Relaxed structures from a DFT study of Sc on Cu's site at the top of the slip by 1/2[1-10] on (110) in Cu (Fm-3m)

They can include metastable forms and reference structures, such as a clean host or a free molecule. Learned potentials proposed many of the starting structures, and made any amorphous part.

A guest at one site (Cu135Sc), relaxed in r2SCAN with the slip held:
136
Lattice="5.0568 -7.1514 0 5.0568 7.1514 0 0 -1.7878 21.5596" pbc="T T T"
Cu 3.794 -5.363 0.71
Cu 6.32 -5.363 0.71
Cu 1.264 -1.79 0.705
Cu 3.792 -1.786 0.709
Cu 6.321 -1.786 0.709
Cu 8.85 -1.79 0.705
Cu 3.792 1.788 0.705
Cu 6.322 1.788 0.705
Cu 5.057 -7.152 1.955
Cu 2.529 -3.576 1.965
Cu 5.057 -3.574 1.966
Cu 7.584 -3.576 1.965
Cu 2.529 0 1.962
Cu 5.057 0.001 1.97
Cu 7.585 0 1.962
Cu 5.057 3.574 1.962
Cu 3.791 -5.363 3.221
Cu 6.323 -5.363 3.221
Cu 1.267 -1.789 3.218
Cu 3.794 -1.785 3.228
Cu 6.319 -1.785 3.228
Cu 8.847 -1.789 3.218
Cu 3.795 1.786 3.226
Cu 6.319 1.786 3.226
Cu 5.057 -7.152 4.452
Cu 2.528 -3.575 4.478
Cu 5.057 -3.575 4.476
Cu 7.585 -3.575 4.478
Cu 2.534 0 4.478
Cu 5.057 0 4.496
Cu 7.58 0 4.478
Cu 5.057 3.575 4.473
Cu 3.795 -5.372 5.725
Cu 6.319 -5.372 5.725
Cu 1.263 -1.779 5.723
Cu 8.851 -1.779 5.723
Cu 3.796 -1.794 5.754
Cu 6.317 -1.794 5.754
Cu 3.797 1.794 5.752
Cu 6.317 1.794 5.752
Cu 5.057 -7.152 6.977
Cu 2.528 -3.575 6.972
Cu 5.057 -3.601 6.984
Cu 7.585 -3.575 6.972
Cu 2.539 0 6.977
Cu 5.057 0 7.008
Cu 7.575 0 6.977
Cu 5.057 3.6 6.981
Cu 3.737 -5.357 8.244
Cu 6.376 -5.357 8.244
Cu 1.317 -1.793 8.243
Cu 8.796 -1.793 8.243
Cu 3.824 -1.839 8.308
Cu 6.289 -1.839 8.308
Cu 3.824 1.837 8.307
Cu 6.289 1.837 8.307
Cu 2.666 -0.001 9.409
Cu 7.447 -0.001 9.409
Cu 5.057 -3.692 9.469
Cu 2.528 -3.576 9.489
Cu 7.586 -3.576 9.489
Cu 5.057 -0.001 9.464
Cu 5.057 3.692 9.464
Sc 5.057 -7.149 9.685
Cu 5.057 -1.823 10.911
Cu 5.057 1.825 10.908
Cu 2.43 -1.75 10.952
Cu 7.684 -1.75 10.952
Cu 2.43 1.75 10.951
Cu 7.684 1.75 10.951
Cu 5.057 -5.23 11.223
Cu 5.057 5.228 11.222
Cu 3.791 0.001 12.08
Cu 6.322 0.001 12.08
Cu 3.756 -3.494 12.177
Cu 6.358 -3.494 12.177
Cu 1.244 -0.001 12.248
Cu 8.87 -0.001 12.248
Cu 3.754 3.494 12.176
Cu 6.36 3.494 12.176
Cu 5.057 -1.756 13.424
Cu 5.057 1.757 13.421
Cu 2.511 -1.776 13.457
Cu 7.602 -1.776 13.457
Cu 2.51 1.775 13.457
Cu 7.604 1.775 13.457
Cu 5.057 -5.34 13.573
Cu 5.057 5.341 13.571
Cu 3.791 -3.55 14.713
Cu 6.322 -3.55 14.713
Cu 3.786 0 14.68
Cu 6.328 0 14.68
Cu 3.79 3.549 14.712
Cu 6.323 3.549 14.712
Cu 1.262 0 14.765
Cu 8.851 0 14.765
Cu 5.057 -5.347 16.018
Cu 2.523 -1.788 15.972
Cu 5.057 -1.771 15.962
Cu 7.591 -1.788 15.972
Cu 2.522 1.789 15.972
Cu 5.057 1.771 15.958
Cu 7.591 1.789 15.972
Cu 5.057 5.348 16.015
Cu 3.791 -3.563 17.233
Cu 6.322 -3.563 17.233
Cu 3.787 0 17.22
Cu 6.327 0 17.22
Cu 3.791 3.564 17.232
Cu 6.322 3.564 17.232
Cu 1.262 -0.001 17.257
Cu 8.852 -0.001 17.257
Cu 5.057 -5.356 18.506
Cu 2.525 -1.788 18.49
Cu 5.057 -1.781 18.487
Cu 7.589 -1.788 18.49
Cu 2.525 1.788 18.491
Cu 5.057 1.781 18.483
Cu 7.589 1.788 18.491
Cu 5.057 5.356 18.504
Cu 3.792 0 19.745
Cu 6.322 0 19.745
Cu 3.793 -3.57 19.752
Cu 6.321 -3.57 19.752
Cu 1.263 0 19.761
Cu 8.851 0 19.761
Cu 3.792 3.57 19.75
Cu 6.322 3.57 19.75
Cu 5.057 -5.359 21.014
Cu 2.527 -1.788 21.006
Cu 5.057 -1.785 21.01
Cu 7.586 -1.788 21.006
Cu 2.527 1.788 21.007
Cu 5.057 1.784 21.004
Cu 7.587 1.788 21.007
Cu 5.057 5.36 21.007

A guest at one site (Cu135Sc), relaxed in r2SCAN with the slip held:
136
Lattice="5.0568 -7.1514 0 5.0568 7.1514 0 0 -1.7878 21.5596" pbc="T T T"
Cu 3.792 -5.363 0.703
Cu 6.321 -5.364 0.692
Cu 1.264 -1.788 0.703
Cu 3.792 -1.789 0.702
Cu 6.321 -1.787 0.704
Cu 8.849 -1.789 0.702
Cu 3.794 1.788 0.703
Cu 6.321 1.788 0.707
Cu 5.054 -7.151 1.962
Cu 2.526 -3.578 1.965
Cu 5.055 -3.576 1.963
Cu 7.587 -3.576 1.963
Cu 2.531 0 1.962
Cu 5.058 0.002 1.968
Cu 7.584 0.002 1.968
Cu 5.059 3.574 1.965
Cu 3.791 -5.363 3.232
Cu 6.321 -5.363 3.196
Cu 1.264 -1.786 3.223
Cu 3.792 -1.788 3.218
Cu 6.321 -1.79 3.226
Cu 8.85 -1.788 3.218
Cu 3.794 1.788 3.232
Cu 6.321 1.787 3.232
Cu 5.059 -7.143 4.475
Cu 2.525 -3.575 4.485
Cu 5.06 -3.584 4.477
Cu 7.582 -3.584 4.477
Cu 2.526 0.008 4.475
Cu 5.058 -0.001 4.488
Cu 7.584 -0.001 4.488
Cu 5.06 3.576 4.485
Cu 6.321 -5.363 5.724
Cu 1.264 -1.776 5.749
Cu 3.792 -1.787 5.712
Cu 8.85 -1.787 5.712
Cu 3.792 -5.363 5.771
Cu 6.321 -1.8 5.753
Cu 3.793 1.788 5.771
Cu 6.321 1.787 5.753
Cu 5.018 -7.169 6.987
Cu 2.51 -3.558 6.992
Cu 5.017 -3.557 6.989
Cu 7.625 -3.557 6.989
Cu 2.567 -0.018 6.987
Cu 5.075 -0.019 6.996
Cu 7.567 -0.019 6.996
Cu 5.075 3.594 6.992
Cu 3.711 -5.364 8.344
Cu 6.321 -1.888 8.332
Cu 3.793 -1.788 8.256
Cu 8.849 -1.788 8.256
Cu 1.264 -1.691 8.324
Cu 3.874 1.788 8.344
Cu 6.321 1.787 8.294
Sc 6.321 -5.359 8.443
Cu 2.466 -3.536 9.449
Cu 5.119 3.615 9.449
Cu 5.117 -0.039 9.454
Cu 7.525 -0.039 9.454
Cu 4.893 -7.224 9.564
Cu 4.888 -3.504 9.572
Cu 7.754 -3.504 9.572
Cu 2.692 -0.072 9.564
Cu 5.029 1.79 10.931
Cu 7.613 1.79 10.931
Cu 5.07 -5.366 11.001
Cu 2.522 -1.838 11.042
Cu 5.067 -1.738 11.044
Cu 7.575 -1.738 11.044
Cu 2.516 1.786 11.001
Cu 5.063 5.313 11.042
Cu 6.321 -3.568 12.144
Cu 1.264 -0.01 12.143
Cu 3.806 -3.585 12.161
Cu 3.781 0.008 12.161
Cu 8.861 0.008 12.161
Cu 6.321 0.051 12.155
Cu 6.321 3.528 12.152
Cu 3.779 3.567 12.161
Cu 5.047 1.788 13.445
Cu 7.595 1.788 13.445
Cu 5.063 -5.364 13.47
Cu 2.525 -1.797 13.473
Cu 5.062 -1.779 13.474
Cu 7.58 -1.779 13.474
Cu 2.522 1.788 13.47
Cu 5.06 5.355 13.473
Cu 3.796 -3.577 14.703
Cu 6.321 -3.575 14.701
Cu 1.264 -0.002 14.699
Cu 3.789 0.002 14.702
Cu 6.321 0.011 14.705
Cu 8.853 0.002 14.702
Cu 3.789 3.574 14.703
Cu 6.321 3.564 14.7
Cu 5.059 -5.364 15.974
Cu 2.528 -1.79 15.97
Cu 5.057 -1.785 15.971
Cu 7.585 -1.785 15.971
Cu 2.527 1.787 15.974
Cu 5.054 1.788 15.965
Cu 7.588 1.788 15.965
Cu 5.057 5.361 15.97
Cu 3.793 -3.576 17.224
Cu 6.321 -3.574 17.222
Cu 1.264 -0.002 17.22
Cu 3.792 0 17.223
Cu 6.321 0.002 17.226
Cu 8.85 0 17.223
Cu 3.792 3.576 17.224
Cu 6.321 3.573 17.221
Cu 5.057 -5.363 18.487
Cu 2.529 -1.789 18.485
Cu 5.057 -1.787 18.487
Cu 7.585 -1.787 18.487
Cu 2.528 1.788 18.487
Cu 5.057 1.788 18.484
Cu 7.585 1.788 18.484
Cu 5.057 5.362 18.485
Cu 3.793 -3.576 19.743
Cu 6.321 -3.575 19.744
Cu 1.264 0 19.736
Cu 3.792 0 19.743
Cu 6.321 0 19.748
Cu 8.85 0 19.743
Cu 3.792 3.575 19.743
Cu 6.321 3.575 19.743
Cu 5.058 -5.364 21.006
Cu 2.528 -1.788 21.004
Cu 5.056 -1.788 21.006
Cu 7.586 -1.788 21.006
Cu 2.528 1.788 21.006
Cu 5.057 1.788 21.004
Cu 7.585 1.788 21.004
Cu 5.057 5.364 21.004

A guest at one site (Cu135Sc), relaxed in r2SCAN with the slip held:
136
Lattice="5.0568 -7.1514 0 5.0568 7.1514 0 0 -1.7878 21.5596" pbc="T T T"
Cu 3.791 -5.36 0.695
Cu 6.323 -5.36 0.695
Cu 1.266 -1.791 0.693
Cu 3.792 -1.783 0.705
Cu 6.321 -1.783 0.705
Cu 8.847 -1.791 0.693
Cu 3.793 1.783 0.702
Cu 6.32 1.783 0.702
Cu 5.057 -7.151 1.915
Cu 2.528 -3.575 1.956
Cu 5.057 -3.571 1.958
Cu 7.585 -3.575 1.956
Cu 2.527 0 1.966
Cu 5.057 -0.001 1.974
Cu 7.586 0 1.966
Cu 5.057 3.57 1.956
Cu 3.797 -5.366 3.207
Cu 6.317 -5.366 3.207
Cu 1.26 -1.785 3.204
Cu 3.791 -1.784 3.233
Cu 6.322 -1.784 3.233
Cu 8.853 -1.785 3.204
Cu 3.793 1.784 3.23
Cu 6.321 1.784 3.23
Cu 5.057 -7.151 4.421
Cu 2.528 -3.576 4.455
Cu 5.057 -3.573 4.478
Cu 7.585 -3.576 4.455
Cu 2.52 0.001 4.501
Cu 5.057 -0.001 4.501
Cu 7.594 0.001 4.501
Cu 5.057 3.572 4.475
Cu 3.749 -5.311 5.726
Cu 6.365 -5.311 5.726
Cu 1.306 -1.839 5.721
Cu 8.807 -1.839 5.721
Cu 3.807 -1.811 5.765
Cu 6.307 -1.811 5.765
Cu 3.807 1.81 5.763
Cu 6.307 1.81 5.763
Sc 5.057 -7.15 7.049
Cu 2.528 -3.576 7.04
Cu 5.057 -3.617 7.024
Cu 7.586 -3.576 7.04
Cu 2.603 0 7.001
Cu 5.057 -0.001 7.01
Cu 7.51 0 7.001
Cu 5.057 3.616 7.018
Cu 3.797 -1.803 8.327
Cu 6.316 -1.803 8.327
Cu 3.798 1.802 8.324
Cu 6.316 1.802 8.324
Cu 3.766 -5.311 8.409
Cu 6.347 -5.311 8.409
Cu 1.292 -1.84 8.4
Cu 8.822 -1.84 8.4
Cu 5.057 -3.541 9.51
Cu 2.526 -0.001 9.454
Cu 5.057 0 9.472
Cu 7.588 -0.001 9.454
Cu 5.057 3.545 9.504
Cu 5.057 -7.153 9.62
Cu 2.526 -3.575 9.568
Cu 7.587 -3.575 9.568
Cu 5.057 -5.325 11.005
Cu 2.527 -1.751 10.998
Cu 5.057 -1.763 10.996
Cu 7.586 -1.751 10.998
Cu 2.526 1.751 10.997
Cu 5.057 1.766 10.991
Cu 7.587 1.751 10.997
Cu 5.057 5.323 11.005
Cu 3.786 -3.562 12.137
Cu 6.328 -3.562 12.137
Cu 3.784 3.561 12.137
Cu 6.329 3.561 12.137
Cu 1.25 0 12.163
Cu 3.794 0 12.168
Cu 6.319 0 12.168
Cu 8.863 0 12.163
Cu 5.057 -5.352 13.455
Cu 2.524 -1.788 13.455
Cu 5.057 -1.79 13.46
Cu 7.59 -1.788 13.455
Cu 2.523 1.788 13.454
Cu 5.057 1.79 13.456
Cu 7.59 1.788 13.454
Cu 5.057 5.352 13.452
Cu 3.791 -3.573 14.695
Cu 6.323 -3.573 14.695
Cu 1.263 0 14.702
Cu 3.79 0 14.7
Cu 6.323 0 14.7
Cu 8.851 0 14.702
Cu 3.792 3.574 14.694
Cu 6.322 3.574 14.694
Cu 5.057 -5.36 15.959
Cu 2.527 -1.788 15.962
Cu 5.057 -1.788 15.964
Cu 7.586 -1.788 15.962
Cu 2.527 1.789 15.962
Cu 5.057 1.787 15.961
Cu 7.586 1.789 15.962
Cu 5.057 5.361 15.956
Cu 3.793 -3.574 17.219
Cu 6.321 -3.574 17.219
Cu 1.263 0.001 17.22
Cu 3.793 -0.001 17.219
Cu 6.321 -0.001 17.219
Cu 8.85 0.001 17.22
Cu 3.792 3.574 17.216
Cu 6.321 3.574 17.216
Cu 5.057 -5.361 18.477
Cu 2.527 -1.788 18.477
Cu 5.057 -1.788 18.484
Cu 7.587 -1.788 18.477
Cu 2.527 1.788 18.478
Cu 5.057 1.786 18.478
Cu 7.586 1.788 18.478
Cu 5.057 5.363 18.468
Cu 3.791 -3.575 19.741
Cu 6.322 -3.575 19.741
Cu 1.263 0.001 19.739
Cu 3.792 -0.001 19.739
Cu 6.322 -0.001 19.739
Cu 8.851 0.001 19.739
Cu 3.794 3.574 19.736
Cu 6.32 3.574 19.736
Cu 5.057 -5.359 20.999
Cu 2.527 -1.787 20.997
Cu 5.057 -1.788 21.004
Cu 7.586 -1.787 20.997
Cu 2.528 1.787 20.998
Cu 5.057 1.784 20.999
Cu 7.585 1.787 20.998
Cu 5.057 5.363 20.982

A guest at one site (Cu135Sc), relaxed in r2SCAN with the slip held:
136
Lattice="5.0568 -7.1514 0 5.0568 7.1514 0 0 -1.7878 21.5596" pbc="T T T"
Sc 6.321 -5.364 0.716
Cu 1.264 -1.754 0.713
Cu 3.793 -1.788 0.715
Cu 6.321 -1.822 0.716
Cu 8.849 -1.788 0.715
Cu 3.869 1.788 0.715
Cu 6.321 1.788 0.715
Cu 8.773 1.788 0.715
Cu 5.014 -7.207 2.028
Cu 2.515 -3.559 1.985
Cu 5.015 -3.52 2.032
Cu 7.627 -3.52 2.032
Cu 2.571 -0.056 2.028
Cu 5.07 -0.016 1.988
Cu 7.572 -0.016 1.988
Cu 5.07 3.592 1.985
Cu 3.804 -5.364 3.244
Cu 3.782 1.787 3.244
Cu 6.321 1.788 3.247
Cu 6.321 -5.364 3.339
Cu 1.264 -1.796 3.272
Cu 3.793 -1.788 3.302
Cu 6.321 -1.78 3.275
Cu 8.849 -1.788 3.302
Cu 5.062 -7.15 4.543
Cu 2.53 -3.581 4.516
Cu 5.061 -3.577 4.544
Cu 7.581 -3.577 4.544
Cu 2.523 0.001 4.543
Cu 5.056 0.005 4.52
Cu 7.586 0.005 4.52
Cu 5.055 3.57 4.516
Cu 3.795 -5.364 5.787
Cu 6.321 -5.363 5.845
Cu 1.264 -1.794 5.798
Cu 3.793 -1.788 5.8
Cu 6.321 -1.781 5.799
Cu 8.849 -1.788 5.8
Cu 3.791 1.787 5.787
Cu 6.321 1.788 5.779
Cu 5.055 -7.155 7.041
Cu 2.529 -3.582 7.03
Cu 5.054 -3.572 7.042
Cu 7.588 -3.572 7.042
Cu 2.53 -0.003 7.041
Cu 5.057 0.006 7.033
Cu 7.585 0.006 7.033
Cu 5.056 3.57 7.03
Cu 3.794 -5.364 8.346
Cu 1.264 -1.791 8.345
Cu 3.792 -1.787 8.345
Cu 6.321 -1.785 8.345
Cu 8.85 -1.787 8.345
Cu 3.791 1.787 8.346
Cu 6.321 1.787 8.338
Cu 6.321 -5.363 8.365
Cu 5.057 -7.153 9.495
Cu 2.529 -3.577 9.49
Cu 5.056 -3.573 9.496
Cu 7.586 -3.573 9.496
Cu 2.528 -0.002 9.495
Cu 5.056 0 9.493
Cu 7.586 0 9.493
Cu 5.056 3.574 9.49
Cu 5.056 -5.362 10.977
Cu 2.529 -1.792 10.975
Cu 5.058 -1.785 10.978
Cu 7.584 -1.785 10.978
Cu 2.529 1.789 10.977
Cu 5.058 1.788 10.974
Cu 7.584 1.788 10.974
Cu 5.056 5.36 10.975
Cu 3.793 -3.576 12.123
Cu 6.321 -3.574 12.124
Cu 1.264 0 12.111
Cu 3.791 0 12.122
Cu 6.321 0.001 12.131
Cu 8.851 0 12.122
Cu 3.792 3.576 12.123
Cu 6.321 3.574 12.124
Cu 5.058 -5.363 13.433
Cu 2.528 -1.789 13.431
Cu 5.056 -1.787 13.435
Cu 7.586 -1.787 13.435
Cu 2.527 1.789 13.433
Cu 5.056 1.788 13.432
Cu 7.586 1.788 13.432
Cu 5.057 5.362 13.431
Cu 3.792 -3.576 14.672
Cu 6.321 -3.572 14.672
Cu 1.264 0 14.654
Cu 3.791 0.001 14.671
Cu 6.321 0 14.679
Cu 8.85 0.001 14.671
Cu 3.793 3.575 14.672
Cu 6.321 3.572 14.672
Cu 5.055 -5.361 15.935
Cu 2.531 -1.791 15.934
Cu 5.056 -1.782 15.945
Cu 7.586 -1.782 15.945
Cu 2.53 1.791 15.935
Cu 5.057 1.783 15.942
Cu 7.585 1.783 15.942
Cu 5.054 5.36 15.934
Cu 1.264 0 17.148
Cu 3.793 -3.575 17.191
Cu 6.321 -3.57 17.193
Cu 3.791 0 17.204
Cu 6.321 0 17.211
Cu 8.851 0 17.204
Cu 3.792 3.576 17.191
Cu 6.321 3.569 17.192
Cu 5.062 -5.365 18.445
Cu 2.524 -1.787 18.442
Cu 2.524 1.786 18.445
Cu 5.061 5.365 18.442
Cu 5.055 -1.782 18.47
Cu 7.587 -1.782 18.47
Cu 5.056 1.782 18.467
Cu 7.586 1.782 18.467
Cu 3.793 -3.576 19.689
Cu 6.321 -3.568 19.719
Cu 1.264 0 19.652
Cu 3.781 0.001 19.747
Cu 6.321 -0.001 19.743
Cu 8.861 0.001 19.747
Cu 3.793 3.576 19.689
Cu 6.321 3.567 19.716
Cu 5.014 -5.308 20.963
Cu 2.57 -1.843 20.958
Cu 5.07 -1.804 21.004
Cu 7.572 -1.804 21.004
Cu 2.571 1.843 20.963
Cu 5.07 1.804 21.002
Cu 7.572 1.804 21.002
Cu 5.015 5.309 20.958

A guest at one site (Cu135Sc), relaxed in r2SCAN with the slip held:
136
Lattice="5.0568 -7.1514 0 5.0568 7.1514 0 0 -1.7878 21.5596" pbc="T T T"
Cu 1.251 -1.772 0.721
Cu 8.863 -1.772 0.721
Cu 3.806 1.773 0.723
Cu 6.308 1.773 0.723
Cu 3.751 -1.734 0.768
Cu 6.363 -1.734 0.768
Cu 1.307 1.733 0.764
Cu 8.807 1.733 0.764
Cu 5.057 -7.159 2.006
Cu 2.54 -3.576 1.978
Cu 7.574 -3.576 1.978
Cu 2.529 0 2.035
Cu 5.057 0.008 2.008
Cu 7.585 0 2.035
Cu 5.057 3.576 1.982
Cu 5.057 -3.577 2.074
Cu 3.797 -5.362 3.283
Cu 6.316 -5.362 3.283
Cu 1.266 -1.793 3.256
Cu 3.797 -1.789 3.285
Cu 6.317 -1.789 3.285
Cu 8.848 -1.793 3.256
Cu 3.792 1.793 3.259
Cu 6.322 1.793 3.259
Cu 5.057 -7.158 4.528
Cu 2.53 -3.576 4.518
Cu 7.584 -3.576 4.518
Cu 2.528 0 4.53
Cu 5.057 0.007 4.528
Cu 7.585 0 4.53
Cu 5.057 3.576 4.51
Cu 5.057 -3.576 4.572
Cu 3.791 -5.366 5.796
Cu 6.323 -5.366 5.796
Cu 1.265 -1.793 5.785
Cu 3.791 -1.785 5.798
Cu 6.323 -1.785 5.798
Cu 8.849 -1.793 5.785
Cu 3.793 1.793 5.788
Cu 6.321 1.793 5.788
Cu 5.057 -7.156 7.032
Cu 2.529 -3.576 7.034
Cu 7.584 -3.576 7.034
Cu 2.528 0.001 7.033
Cu 5.057 0.004 7.033
Cu 7.586 0.001 7.033
Cu 5.057 3.575 7.027
Cu 5.057 -3.575 7.05
Cu 3.794 -5.364 8.34
Cu 6.319 -5.364 8.34
Cu 1.265 -1.79 8.337
Cu 3.794 -1.786 8.342
Cu 6.32 -1.786 8.342
Cu 8.848 -1.79 8.337
Cu 3.791 1.788 8.339
Cu 6.322 1.788 8.339
Cu 5.057 -7.157 9.488
Cu 2.529 -3.575 9.492
Cu 5.057 -3.572 9.5
Cu 7.584 -3.575 9.492
Cu 2.526 -0.001 9.489
Cu 5.057 0.005 9.491
Cu 7.587 -0.001 9.489
Cu 5.057 3.573 9.485
Cu 5.057 -5.367 10.96
Cu 2.53 -1.787 10.971
Cu 5.057 -1.782 10.972
Cu 7.583 -1.787 10.971
Cu 2.528 1.787 10.969
Cu 5.057 1.79 10.975
Cu 7.586 1.787 10.969
Cu 5.057 5.359 10.969
Cu 3.794 -3.575 12.12
Cu 6.319 -3.575 12.12
Cu 1.263 -0.002 12.119
Cu 3.792 0.002 12.123
Cu 6.322 0.002 12.123
Cu 8.85 -0.002 12.119
Cu 3.791 3.575 12.121
Cu 6.322 3.575 12.121
Cu 5.057 -5.364 13.41
Cu 2.529 -1.789 13.427
Cu 5.057 -1.783 13.428
Cu 7.585 -1.789 13.427
Cu 2.527 1.788 13.426
Cu 5.057 1.789 13.433
Cu 7.586 1.788 13.426
Cu 5.057 5.359 13.427
Cu 3.791 -3.573 14.664
Cu 6.323 -3.573 14.664
Cu 1.266 -0.003 14.663
Cu 3.792 0.006 14.675
Cu 6.321 0.006 14.675
Cu 8.847 -0.003 14.663
Cu 3.793 3.57 14.672
Cu 6.321 3.57 14.672
Cu 5.057 -5.364 15.888
Cu 2.528 -1.788 15.931
Cu 5.057 -1.782 15.933
Cu 7.585 -1.788 15.931
Cu 2.527 1.788 15.943
Cu 5.057 1.787 15.95
Cu 7.587 1.788 15.943
Cu 5.057 5.357 15.932
Cu 3.797 -3.577 17.177
Cu 6.316 -3.577 17.177
Cu 1.26 0.001 17.175
Cu 3.791 0.006 17.204
Cu 6.323 0.006 17.204
Cu 8.854 0.001 17.175
Cu 3.792 3.57 17.201
Cu 6.322 3.57 17.201
Cu 5.057 -5.363 18.386
Cu 2.528 -1.788 18.425
Cu 7.585 -1.788 18.425
Cu 5.057 -1.78 18.454
Cu 2.517 1.788 18.482
Cu 5.057 1.787 18.478
Cu 7.597 1.788 18.482
Cu 5.057 5.355 18.452
Cu 3.75 -3.521 19.696
Cu 6.364 -3.521 19.696
Cu 1.306 -0.054 19.692
Cu 8.808 -0.054 19.692
Cu 3.806 -0.016 19.74
Cu 6.307 -0.016 19.74
Cu 3.806 3.591 19.737
Cu 6.308 3.591 19.737
Sc 5.057 -5.364 21.01
Cu 2.528 -1.788 21.01
Cu 5.057 -1.821 21.012
Cu 7.585 -1.788 21.01
Cu 2.604 1.788 21.01
Cu 5.057 1.788 21.01
Cu 7.51 1.788 21.01
Cu 5.057 5.397 21.008
